Relaxed structures: GaTaO4

In GaTaO4, one Ga atom in 4 was replaced by Na or Rh. All runs used one cell of 24 atoms, in which the atoms and the lattice relaxed.

Na substituting for Ga in GaTaO4 (P2/c), 1 in 4, spin-polarized, relaxed in r2SCAN:
24
Lattice="-4.6199 0 -5.1096 4.597 0 -5.0064 -4.6084 -5.7081 -0.0516" pbc="T T T"
Ta -2.324 -3.731 -8.877
Ga -0.045 -0.935 -8.92
O -3.488 -5.137 -8.32
O -3.405 -2.254 -7.966
O -1.131 -0.779 -7.337
O -1.303 -3.536 -7.155
Na -4.623 -4.781 -6.374
Ta -2.255 -1.822 -6.291
O -3.574 -0.656 -5.577
O 1.274 -3.536 -5.49
O -3.26 -3.381 -5.413
O 1.102 -0.779 -5.308
O -5.841 -2.254 -4.783
O -1.041 -5.019 -4.656
O -1.212 -2.142 -4.65
O -5.757 -5.137 -4.428
Ta -2.313 -3.86 -3.819
Ga 0.017 -0.935 -3.725
O -3.585 -5.019 -2.982
O -3.414 -2.142 -2.989
O -1.366 -3.381 -2.226
O -1.051 -0.656 -2.062
Ga -4.611 -4.804 -1.316
Ta -2.371 -1.822 -1.347

Na substituting for Ga in GaTaO4 (P2/c), 1 in 4, spin-polarized, relaxed in PBEsol:
24
Lattice="-4.6184 0 -5.0932 4.633 0 -5.0241 -4.6257 -5.6888 -0.0345" pbc="T T T"
Ta -2.3 -3.816 -8.87
Ga -0.013 -0.922 -8.905
O -3.526 -5.105 -8.291
O -3.378 -2.241 -7.969
O -1.117 -0.786 -7.329
O -1.294 -3.528 -7.148
Na -4.617 -4.76 -6.358
Ta -2.266 -1.826 -6.299
O -3.578 -0.649 -5.562
O 1.313 -3.528 -5.498
O -3.263 -3.357 -5.403
O 1.135 -0.786 -5.317
O -1.046 -4.994 -4.664
O -5.855 -2.241 -4.747
O -1.21 -2.138 -4.647
O -5.707 -5.105 -4.425
Ta -2.307 -3.825 -3.811
Ga 0.031 -0.922 -3.742
O -3.569 -4.994 -2.958
O -3.404 -2.138 -2.975
O -1.352 -3.357 -2.22
O -1.037 -0.649 -2.06
Ga -4.624 -4.771 -1.299
Ta -2.349 -1.826 -1.323

Rh substituting for Ga in GaTaO4 (P2/c), 1 in 4, relaxed in r2SCAN:
24
Lattice="-4.5326 0 -5.0064 4.6253 0 -5.0104 -4.579 -5.603 0.002" pbc="T T T"
Ta -2.208 -3.778 -8.764
Ga 0.086 -0.905 -8.799
O -3.456 -4.969 -7.969
O -3.259 -2.154 -7.905
O -1.185 -3.442 -7.102
O -0.987 -0.662 -7.147
Rh -4.521 -4.799 -6.259
Ta -2.241 -1.817 -6.237
O -3.28 -3.398 -5.388
O 1.301 -3.442 -5.419
O 1.103 -0.662 -5.374
O -3.477 -0.628 -5.422
O -1.013 -4.955 -4.619
O -5.783 -2.154 -4.612
O -1.199 -2.148 -4.602
O -5.586 -4.969 -4.548
Ta -2.255 -3.811 -3.755
Ga 0.03 -0.905 -3.722
O -3.497 -4.955 -2.891
O -3.31 -2.148 -2.908
O -1.229 -3.398 -2.122
O -1.033 -0.628 -2.089
Ga -4.567 -4.69 -1.25
Ta -2.269 -1.817 -1.273

Rh substituting for Ga in GaTaO4 (P2/c), 1 in 4, relaxed in PBEsol:
24
Lattice="-4.5233 0 -5.0033 4.6192 0 -5.0103 -4.5712 -5.5997 0.0035" pbc="T T T"
Ta -2.202 -3.774 -8.76
Ga 0.088 -0.902 -8.796
O -3.454 -4.958 -7.952
O -3.248 -2.156 -7.905
O -1.178 -3.434 -7.101
O -0.978 -0.656 -7.136
Rh -4.511 -4.798 -6.255
Ta -2.233 -1.824 -6.237
O -3.28 -3.402 -5.394
O 1.298 -3.434 -5.416
O 1.098 -0.656 -5.381
O -3.464 -0.626 -5.416
O -5.569 -4.958 -4.558
O -1.013 -4.953 -4.618
O -5.774 -2.156 -4.605
O -1.198 -2.154 -4.599
Ta -2.25 -3.802 -3.753
Ga 0.032 -0.902 -3.721
O -3.486 -4.953 -2.889
O -3.301 -2.154 -2.908
O -1.219 -3.402 -2.112
O -1.035 -0.626 -2.09
Ta -2.266 -1.824 -1.27
Ga -4.559 -4.69 -1.248
